Relaxed structures from a DFT study of interstitial H in amorphous In-Ga-Zn oxide (In:Ga:Zn = 2:1:2)

They can include metastable forms and reference structures, such as a clean host or a free molecule. Learned potentials proposed many of the starting structures, and made any amorphous part.

A periodic cell (Ga14HIn28O91Zn28, charge -1), relaxed in r2SCAN:
162
Lattice="12.7405 0 0 0 12.7405 0 0 0 12.7405" pbc="T T T"
O 6.06 7.221 0.08
O 2.069 0.044 0.318
Ga 3.231 1.47 0.337
Ga 8.071 11.667 0.257
O 11.835 11.96 0.607
In 1.661 4.8 0.695
In 11.041 5.362 0.794
O 1.384 9.519 0.782
O 12.6 3.668 0.87
Zn 4.324 7.684 0.87
Ga 8.333 2.559 1.114
O 3.039 3.201 1.117
O 0.362 6.461 1.092
O 9.721 7.188 1.062
O 7.845 0.502 1.255
O 10.103 1.898 1.285
In 7.722 6.426 1.329
H 3.678 10.969 1.308
O 3.437 5.987 1.358
O 9.345 10.874 1.376
In 4.836 4.293 1.465
O 9.018 4.425 1.643
O 6.523 2.736 1.831
In 5.864 0.642 1.895
In 0.029 10.739 2.015
O 7.525 8.471 2.14
In 10.028 0.065 2.243
O 3.803 0.994 2.241
In 9.555 8.953 2.229
O 6.353 5.402 2.498
O 11.681 8.948 2.511
Zn 2.532 9.212 2.55
O 4.345 8.488 2.648
O 11.369 5.244 2.897
Zn 12.631 7.085 2.89
Zn 3.413 11.905 2.853
In 12.629 3.506 2.99
O 5.485 11.575 2.992
O 1.75 4.481 3.141
O 0.908 1.721 3.284
O 1.732 10.877 3.269
In 2.819 2.496 3.423
Ga 9.76 4.16 3.399
In 2.999 6.187 3.416
In 6.116 9.399 3.353
O 11.511 11.835 3.362
Ga 6.64 3.807 3.47
O 1.678 7.744 3.52
O 4.64 3.583 3.604
O 8.286 3.014 3.834
O 8.873 0.045 4.012
O 10.969 2.781 4.026
Zn 12.652 0.383 4.106
O 9.544 9.13 4.38
Zn 11.497 9.161 4.559
O 9.453 5.504 4.732
Zn 8.956 11.015 4.683
O 12.235 7.259 4.81
O 3.459 12.335 4.836
O 7.014 10.558 4.931
O 6.52 7.931 5.05
O 6.071 1.377 5.153
In 5.492 12.075 5.196
In 8.193 1.45 5.331
O 6.517 4.341 5.286
O 3.722 5.967 5.275
Ga 11.058 6.073 5.503
Zn 1.214 8.056 5.517
In 1.951 11.065 5.493
O 2.841 2.478 5.658
O 0.108 9.844 5.71
In 4.862 2.984 5.768
O 2.868 9.202 5.781
Zn 11.168 2.843 5.917
In 5.694 6.193 5.937
In 8.502 7.92 5.864
O 0.403 12.619 5.862
Zn 8.332 4.539 6.039
O 11.87 4.677 6.323
O 9.972 11.274 6.386
O 9.268 2.862 6.537
Zn 6.118 9.319 6.54
O 10.287 7.283 6.686
Zn 2.821 5.323 6.83
In 1.675 1.247 6.914
O 7.67 6.176 6.974
O 5.285 10.943 6.988
O 7.616 0.101 7.093
In 11.918 11.144 7.102
O 12.477 2.306 7.236
O 4.701 4.529 7.276
O 1.953 7.128 7.414
O 5.001 7.681 7.386
Ga 3.237 8.453 7.381
O 7.938 9.364 7.38
Ga 8.477 11.192 7.425
O 2.193 11.863 7.592
Ga 0.008 4.199 7.878
O 6.898 2.764 8.05
O 4.645 0.753 8.212
O 1.8 4.484 8.176
Ga 6.452 0.95 8.302
Zn 8.846 2.856 8.455
In 11.19 7.692 8.455
O 12.025 9.507 8.515
In 4.022 11.399 8.511
Ga 5.715 4.035 8.709
Zn 8.282 6.112 8.813
O 12.138 12.254 8.823
O 12.286 6.006 8.898
O 3.377 9.428 8.913
O 1.707 1.415 9.041
In 11.733 1.477 9.183
Ga 5.286 7.243 9.159
O 8.744 11.11 9.222
O 9.658 1.366 9.346
Zn 1.303 12.212 9.339
O 9.127 4.477 9.496
O 6.349 5.664 9.464
In 1.636 6.231 9.487
O 9.366 7.589 9.517
Zn 8.146 9.242 9.523
O 12.261 3.499 9.562
Zn 3.589 1.43 9.745
O 6.3 8.543 9.921
O 4.884 3.064 9.988
O 3.735 6.674 9.968
O 6.931 0.499 10.062
Ga 8.737 12.717 10.108
Zn 0.054 9.771 10.208
Zn 11.429 5.018 10.43
Zn 1.11 2.804 10.625
O 1.22 8.04 10.649
Zn 3.138 8.505 10.592
O 3.905 11.931 10.572
O 1.159 11.153 10.951
Zn 3.589 4.104 11.118
O 1.784 4.831 11.244
O 12.4 1.485 11.271
Ga 8.827 4.229 11.316
Zn 5.591 12.452 11.301
O 2.812 2.225 11.375
Zn 6.267 5.851 11.461
Zn 5.993 2.599 11.626
O 8.376 9.298 11.65
O 11.428 6.518 11.702
In 9.69 7.71 11.658
O 11.393 9.261 11.676
O 9.319 12.233 11.755
O 10.534 4 11.913
O 8.212 5.888 11.888
In 6.294 9.13 11.948
O 7.865 2.85 12.026
Zn 0.402 12.693 12.125
O 5.224 4.407 12.184
O 4.084 9.086 12.151
Zn 10.629 10.896 12.265
In 2.839 10.922 12.361
In 0.206 8.025 12.499
O 6.4 11.149 12.515
O 5.102 1.139 12.607
Zn 11.385 2.356 12.65

A periodic cell (Ga14HIn28O91Zn28, charge -1), relaxed in HSE06:
162
Lattice="12.7405 0 0 0 12.7405 0 0 0 12.7405" pbc="T T T"
O 6.063 7.238 0.079
O 2.086 0.049 0.292
Ga 3.232 1.478 0.325
Ga 8.069 11.656 0.264
O 11.86 11.917 0.582
In 1.66 4.806 0.689
In 11.033 5.359 0.797
O 1.372 9.507 0.781
O 12.604 3.674 0.868
Zn 4.331 7.69 0.885
Ga 8.342 2.559 1.114
O 3.039 3.217 1.096
O 0.376 6.464 1.082
O 9.701 7.189 1.071
O 7.836 0.48 1.265
O 10.094 1.863 1.28
In 7.71 6.45 1.326
H 3.692 10.965 1.273
O 3.439 5.987 1.39
O 9.338 10.864 1.386
In 4.827 4.295 1.471
O 9.032 4.402 1.655
O 6.541 2.72 1.842
In 5.854 0.646 1.876
In 0.02 10.724 2.01
O 3.798 1.014 2.226
O 7.527 8.469 2.167
In 9.548 8.947 2.243
In 9.994 0.056 2.261
O 6.367 5.386 2.467
O 11.666 8.948 2.522
O 4.354 8.542 2.635
Zn 2.518 9.207 2.557
Zn 3.4 11.921 2.833
O 11.38 5.248 2.876
Zn 12.622 7.082 2.888
In 12.629 3.504 2.974
O 5.487 11.607 2.982
O 1.747 4.459 3.148
O 0.908 1.733 3.282
In 6.114 9.416 3.345
O 1.717 10.877 3.258
O 11.513 11.859 3.324
In 2.814 2.489 3.422
Ga 9.771 4.164 3.404
In 2.965 6.155 3.431
Ga 6.649 3.809 3.458
O 1.679 7.725 3.526
O 4.642 3.564 3.587
O 8.285 3.035 3.875
O 8.883 0.057 4.043
O 10.986 2.814 4.034
Zn 12.668 0.375 4.095
O 9.53 9.13 4.387
Zn 11.485 9.147 4.569
O 9.476 5.502 4.735
Zn 8.935 11.017 4.705
O 12.232 7.254 4.818
O 3.45 12.319 4.817
O 6.986 10.571 4.911
O 6.53 7.939 5.057
O 6.066 1.377 5.21
In 5.469 12.085 5.181
In 8.18 1.454 5.346
O 6.497 4.363 5.266
O 3.739 5.945 5.261
Ga 11.056 6.082 5.527
Zn 1.206 8.066 5.519
In 1.95 11.069 5.487
O 2.853 2.45 5.65
In 4.855 3.002 5.745
O 0.1 9.857 5.708
O 2.848 9.212 5.787
Zn 11.153 2.869 5.932
In 5.701 6.209 5.925
In 8.497 7.932 5.879
O 0.414 12.618 5.855
Zn 8.321 4.535 6.008
O 11.851 4.693 6.365
O 9.98 11.259 6.396
O 9.255 2.858 6.544
Zn 6.12 9.342 6.531
O 10.286 7.306 6.69
In 1.666 1.245 6.907
Zn 2.844 5.346 6.852
O 7.675 6.176 6.965
O 5.264 10.956 6.965
O 7.64 0.102 7.114
In 11.92 11.137 7.101
O 12.481 2.313 7.238
O 4.71 4.516 7.269
O 1.961 7.133 7.413
O 4.994 7.678 7.374
Ga 3.236 8.459 7.376
O 7.934 9.381 7.372
Ga 8.496 11.198 7.444
O 2.209 11.875 7.579
Ga 0.015 4.194 7.889
O 6.904 2.761 8.075
O 4.665 0.74 8.236
O 1.795 4.507 8.185
Ga 6.464 0.947 8.308
Zn 8.85 2.845 8.469
In 11.184 7.694 8.461
O 12.016 9.503 8.517
In 4.026 11.403 8.505
Ga 5.719 4.035 8.706
Zn 8.281 6.1 8.81
O 12.153 12.27 8.792
O 12.287 6.025 8.921
O 3.387 9.435 8.898
O 1.717 1.42 9.024
Ga 5.282 7.242 9.143
In 11.739 1.476 9.184
O 8.759 11.103 9.233
Zn 1.309 12.214 9.322
O 9.674 1.354 9.355
O 9.118 4.471 9.512
O 6.339 5.668 9.461
In 1.633 6.236 9.492
O 9.371 7.578 9.521
Zn 8.149 9.235 9.532
O 12.26 3.497 9.563
Zn 3.594 1.457 9.723
O 3.728 6.683 9.944
O 6.292 8.537 9.911
O 4.892 3.081 9.993
O 6.945 0.486 10.062
Ga 8.745 12.71 10.116
Zn 0.056 9.757 10.211
Zn 11.429 5.018 10.438
Zn 1.111 2.796 10.624
Zn 3.138 8.508 10.575
O 3.921 11.894 10.567
O 1.219 8.03 10.656
O 1.172 11.146 10.931
Zn 3.591 4.103 11.131
O 12.403 1.48 11.267
Ga 8.828 4.231 11.33
O 1.79 4.841 11.253
Zn 5.594 12.444 11.296
O 2.817 2.23 11.364
Zn 6.266 5.854 11.466
Zn 5.992 2.61 11.636
O 8.363 9.262 11.649
O 11.411 6.51 11.727
In 9.687 7.7 11.665
O 11.394 9.239 11.677
O 9.31 12.207 11.758
O 10.532 4 11.924
O 8.207 5.881 11.904
In 6.277 9.129 11.925
O 7.866 2.855 12.036
O 4.077 9.081 12.141
Zn 0.41 12.679 12.117
O 5.224 4.415 12.199
Zn 10.627 10.878 12.272
In 2.841 10.923 12.35
In 0.208 8.02 12.497
O 6.412 11.131 12.497
O 5.103 1.139 12.601
Zn 11.386 2.354 12.653

A periodic cell (Ga14HIn28O91Zn28, charge -1), relaxed in r2SCAN:
162
Lattice="12.7405 0 0 0 12.7405 0 0 0 12.7405" pbc="T T T"
O 6.001 7.266 0.115
Ga 8.057 11.682 0.22
O 2.059 0.035 0.319
Ga 3.211 1.475 0.298
O 11.848 11.943 0.632
In 1.653 4.802 0.688
O 1.219 9.518 0.652
O 12.599 3.644 0.821
In 11.046 5.359 0.776
Zn 4.244 7.751 0.933
O 3.051 3.217 1.035
O 9.739 7.179 1.039
Ga 8.324 2.549 1.129
O 0.331 6.454 1.066
O 7.826 0.515 1.216
O 10.111 1.878 1.262
In 7.726 6.429 1.339
O 9.338 10.863 1.329
H 3.784 11.04 1.29
In 4.849 4.337 1.408
O 3.414 6.012 1.381
O 9.018 4.407 1.608
In 5.851 0.658 1.876
O 6.49 2.738 1.853
In 0.095 10.655 2.029
O 7.591 8.468 2.121
In 10.113 0.016 2.166
O 3.788 1.002 2.236
In 9.613 8.942 2.216
O 6.381 5.405 2.512
O 11.719 8.905 2.525
O 4.462 8.559 2.688
Zn 3.438 11.884 2.842
In 12.577 3.411 2.924
O 11.362 5.191 2.878
Zn 12.709 7.053 2.893
O 5.528 11.58 2.96
O 1.679 4.386 3.097
O 0.912 1.672 3.309
In 6.233 9.412 3.349
O 1.812 10.758 3.3
In 2.837 2.485 3.438
Ga 9.74 4.171 3.373
O 11.546 11.741 3.357
O 4.494 3.824 3.491
Ga 6.526 3.785 3.514
In 3.067 5.887 3.478
Zn 2.824 9.078 3.485
O 1.75 7.498 3.695
O 8.249 3.076 3.833
O 8.962 0.046 3.943
O 10.924 2.739 4.003
Zn 12.607 0.356 4.094
O 9.576 9.129 4.372
Zn 11.53 9.172 4.558
Zn 9.041 11.028 4.645
O 9.42 5.51 4.717
O 12.167 7.257 4.781
O 3.496 12.321 4.818
O 7.091 10.581 4.906
O 6.111 1.4 4.953
O 6.553 7.913 5.046
In 5.557 12.104 5.117
In 8.248 1.456 5.237
O 6.409 4.218 5.344
O 3.723 6.082 5.365
Ga 11.022 6.059 5.495
In 1.931 11.117 5.504
O 2.859 2.503 5.642
Zn 1.131 7.907 5.62
O 2.964 9.258 5.641
O 0.158 9.801 5.746
In 8.522 7.904 5.848
Zn 11.172 2.849 5.883
In 5.712 6.143 5.941
O 0.364 12.617 5.859
Zn 8.28 4.486 5.986
In 4.892 2.712 6.116
O 11.877 4.678 6.294
O 9.996 11.289 6.376
O 9.284 2.859 6.511
Zn 6.155 9.316 6.509
O 10.274 7.247 6.715
In 1.637 1.294 6.865
Zn 2.858 5.294 6.852
O 5.446 11.018 6.947
O 7.67 0.165 7.019
O 7.664 6.134 6.953
In 11.922 11.129 7.118
O 12.465 2.319 7.216
O 4.694 4.519 7.347
O 5.032 7.714 7.349
Ga 3.272 8.454 7.264
O 1.929 7.193 7.351
O 7.962 9.369 7.356
Ga 8.465 11.213 7.373
O 2.234 11.942 7.529
O 4.763 1.151 7.741
Ga 12.731 4.222 7.868
O 6.993 2.88 8.093
Ga 6.533 1.047 8.234
O 1.78 4.522 8.169
In 4.074 11.438 8.331
Zn 8.938 2.915 8.444
In 11.17 7.707 8.479
O 12.002 9.52 8.527
Ga 5.748 4.084 8.765
Zn 8.286 6.121 8.786
O 3.37 9.495 8.773
O 12.232 12.247 8.826
O 12.276 6.012 8.875
O 1.739 1.471 8.975
Ga 5.281 7.293 9.134
In 11.755 1.46 9.161
O 8.723 11.142 9.175
O 9.682 1.378 9.323
Zn 1.414 12.271 9.345
O 12.251 3.498 9.546
O 9.186 4.529 9.526
O 6.352 5.728 9.484
In 1.623 6.249 9.49
O 9.331 7.611 9.508
Zn 8.125 9.28 9.512
Zn 3.63 1.5 9.613
O 3.704 6.763 9.893
O 6.256 8.617 9.899
O 6.924 0.531 9.979
O 4.904 3.042 9.986
Ga 8.732 -0.001 10.073
Zn 0.062 9.84 10.202
O 4.006 12.323 10.169
Zn 11.338 5.009 10.368
Zn 3.108 8.608 10.486
Zn 1.1 2.821 10.606
O 1.202 8.071 10.589
O 1.26 11.167 10.925
Zn 3.571 4.058 11.145
O 12.399 1.466 11.245
O 1.793 4.857 11.229
Zn 5.561 12.478 11.248
O 2.783 2.215 11.331
Ga 8.801 4.252 11.345
Zn 6.235 5.927 11.475
Zn 5.992 2.595 11.627
In 9.656 7.726 11.647
O 8.333 9.308 11.633
O 11.352 9.274 11.61
O 11.394 6.518 11.65
O 9.313 12.24 11.72
O 10.517 4.003 11.905
O 8.178 5.912 11.9
In 6.25 9.147 11.943
O 7.855 2.853 12.033
O 5.234 4.43 12.136
O 4.023 9.118 12.109
Zn 0.4 12.683 12.115
Zn 10.633 10.904 12.258
In 0.149 7.988 12.421
O 6.381 11.184 12.438
O 5.083 1.135 12.586
Zn 11.364 2.353 12.602
In 2.695 10.796 12.582

A periodic cell (Ga14HIn28O91Zn28, charge -1), relaxed in HSE06:
162
Lattice="12.7405 0 0 0 12.7405 0 0 0 12.7405" pbc="T T T"
O 6.004 7.284 0.11
Ga 8.05 11.673 0.221
O 2.074 0.03 0.306
Ga 3.213 1.476 0.289
O 1.19 9.512 0.649
O 11.859 11.91 0.617
In 1.651 4.808 0.686
O 12.603 3.651 0.828
In 11.041 5.359 0.781
Zn 4.252 7.755 0.943
O 3.056 3.237 0.99
O 9.719 7.181 1.046
Ga 8.335 2.545 1.127
O 0.339 6.457 1.055
O 7.817 0.495 1.216
O 10.103 1.843 1.257
In 7.715 6.447 1.336
O 9.329 10.851 1.335
H 3.802 11.024 1.263
In 4.839 4.34 1.414
O 3.416 6.013 1.401
O 9.036 4.383 1.622
In 5.844 0.662 1.858
O 6.518 2.719 1.872
In 0.076 10.645 2.032
O 7.591 8.462 2.147
In 10.088 0.002 2.172
O 3.785 1.025 2.223
In 9.603 8.936 2.229
O 6.393 5.39 2.485
O 11.7 8.908 2.541
O 4.463 8.595 2.684
Zn 3.427 11.9 2.821
In 12.586 3.422 2.919
O 11.376 5.203 2.862
Zn 12.7 7.048 2.894
O 5.529 11.608 2.944
O 1.69 4.374 3.094
O 0.917 1.692 3.308
In 6.23 9.415 3.345
O 1.798 10.759 3.284
O 11.55 11.774 3.326
In 2.838 2.481 3.446
Ga 9.753 4.179 3.38
O 4.498 3.805 3.466
Ga 6.528 3.787 3.509
In 3.048 5.881 3.481
Zn 2.812 9.076 3.486
O 1.748 7.49 3.691
O 8.25 3.111 3.891
O 8.971 0.058 3.962
O 10.945 2.777 4.01
Zn 12.622 0.363 4.088
O 9.561 9.129 4.378
Zn 11.514 9.147 4.576
O 9.444 5.513 4.722
Zn 9.021 11.032 4.663
O 12.174 7.247 4.797
O 3.489 12.3 4.799
O 7.066 10.587 4.882
O 6.115 1.394 4.991
O 6.561 7.915 5.054
In 5.538 12.11 5.093
In 8.24 1.456 5.246
O 6.379 4.229 5.336
O 3.741 6.059 5.347
Ga 11.021 6.069 5.522
In 1.926 11.119 5.492
O 2.869 2.47 5.637
Zn 1.134 7.919 5.618
O 2.938 9.259 5.644
O 0.148 9.816 5.745
Zn 11.157 2.872 5.9
Zn 8.269 4.473 5.948
In 5.718 6.152 5.937
In 8.517 7.912 5.862
O 0.376 12.618 5.851
In 4.888 2.715 6.122
O 11.857 4.692 6.339
O 10.003 11.278 6.385
O 9.274 2.849 6.52
Zn 6.157 9.335 6.499
O 10.275 7.279 6.717
In 1.63 1.288 6.862
Zn 2.877 5.327 6.874
O 7.67 6.131 6.943
O 5.417 11.029 6.914
O 7.688 0.165 7.036
In 11.925 11.125 7.118
O 12.473 2.325 7.218
O 4.697 4.515 7.35
O 1.937 7.193 7.343
O 5.026 7.715 7.34
Ga 3.269 8.457 7.262
O 7.957 9.387 7.347
Ga 8.483 11.222 7.391
O 2.243 11.944 7.512
O 4.782 1.187 7.735
Ga -0.001 4.217 7.882
O 7.002 2.888 8.114
Ga 6.543 1.056 8.233
O 1.777 4.546 8.179
In 4.069 11.43 8.312
Zn 8.942 2.907 8.457
In 11.167 7.708 8.486
O 11.997 9.515 8.527
Ga 5.747 4.084 8.767
Zn 8.285 6.107 8.783
O 3.374 9.499 8.762
O 12.245 12.259 8.799
O 12.277 6.029 8.9
O 1.748 1.469 8.958
Ga 5.275 7.293 9.12
In 11.764 1.458 9.162
O 8.736 11.135 9.183
O 9.7 1.367 9.329
Zn 1.422 12.269 9.334
O 12.252 3.494 9.548
O 9.184 4.526 9.545
O 6.343 5.733 9.483
In 1.621 6.243 9.509
O 9.336 7.601 9.509
Zn 8.128 9.274 9.519
Zn 3.643 1.504 9.595
O 3.695 6.777 9.871
O 6.245 8.616 9.889
O 6.939 0.525 9.968
O 4.914 3.052 9.997
O 4.036 12.33 10.125
Ga 8.739 12.735 10.075
Zn 0.065 9.826 10.205
Zn 11.334 5.006 10.372
Zn 3.102 8.612 10.476
Zn 1.104 2.805 10.603
O 1.199 8.057 10.599
O 1.273 11.156 10.915
O 12.403 1.458 11.244
Zn 3.573 4.037 11.175
O 1.802 4.86 11.241
Zn 5.567 12.48 11.236
O 2.788 2.2 11.318
Ga 8.806 4.255 11.362
Zn 6.235 5.927 11.48
Zn 5.996 2.605 11.638
O 8.318 9.272 11.63
O 11.35 9.257 11.609
O 11.374 6.512 11.672
In 9.65 7.717 11.651
O 9.302 12.215 11.718
O 10.518 4.005 11.919
O 8.173 5.905 11.918
In 6.233 9.148 11.918
O 7.86 2.858 12.042
O 4.01 9.123 12.104
Zn 0.406 12.671 12.116
O 5.241 4.434 12.155
Zn 10.629 10.889 12.262
In 0.14 7.979 12.416
O 6.389 11.169 12.41
O 5.086 1.133 12.582
Zn 11.371 2.354 12.609
In 2.67 10.777 12.605
